Relaxed crystal structures

CuS (P63/mmc), relaxed in PBE:
{"group": "P6_3/mmc", "cell": {"a": 3.598, "c": 5.335}, "sites": [["Cu", "2a", 0, 0, 0], ["S", "2c", "1/3", "2/3", 0.25]]}

CuS (F-43m), relaxed in PBE:
{"group": "F-43m", "cell": {"a": 5.214}, "sites": [["Cu", "4a", 0, 0, 0], ["S", "4c", 0.25, 0.25, 0.25]]}

CuS (Pa-3), relaxed in PBE:
{"group": "Pa-3", "cell": {"a": 6.377}, "sites": [["Cu", "8c", 0.1203, 0.1203, 0.1203], ["S", "8c", 0.3997, 0.3997, 0.3997]]}

CuS (Fm-3m), relaxed in PBE:
{"group": "Fm-3m", "cell": {"a": 4.889}, "sites": [["Cu", "4a", 0, 0, 0], ["S", "4b", 0.5, 0.5, 0.5]]}

CuS (Pm-3m), relaxed in PBE:
{"group": "Pm-3m", "cell": {"a": 3.061}, "sites": [["Cu", "1a", 0, 0, 0], ["S", "1b", 0.5, 0.5, 0.5]]}

CuS (Pmmn), relaxed in PBE:
{"group": "Pmmn", "origin": 2, "cell": {"a": 2.81, "b": 3.883, "c": 6.836}, "sites": [["Cu", "2b", 0.25, 0.75, 0.4302], ["S", "2a", 0.25, 0.25, 0.2571]]}

CuS (R3m), relaxed in PBE:
{"group": "R3m", "cell": {"a": 10.021, "c": 3.246}, "sites": [["Cu", "9b", 0.9101, 0.0899, 0.475], ["S", "9b", 0.1108, 0.8892, -0.0139]]}

CuS (I4/mmm), relaxed in PBE:
{"group": "I4/mmm", "cell": {"a": 3.323, "c": 12.689}, "sites": [["Cu", "4e", 0, 0, 0.3298], ["S", "4e", 0, 0, 0.1391]]}

CuS (Fd-3m), relaxed in PBE:
{"group": "Fd-3m", "origin": 1, "cell": {"a": 6.138}, "sites": [["Cu", "8a", 0, 0, 0], ["S", "8b", 0.5, 0.5, 0.5]]}

CuS (C2/m), relaxed in PBE:
{"group": "C2/m", "cell": {"a": 6.747, "b": 3.417, "c": 6.129, "beta": 113.66}, "sites": [["Cu", "2a", 0, 0, 0], ["Cu", "2d", 0, 0.5, 0.5], ["S", "4i", 0.1706, 0, 0.7525]]}
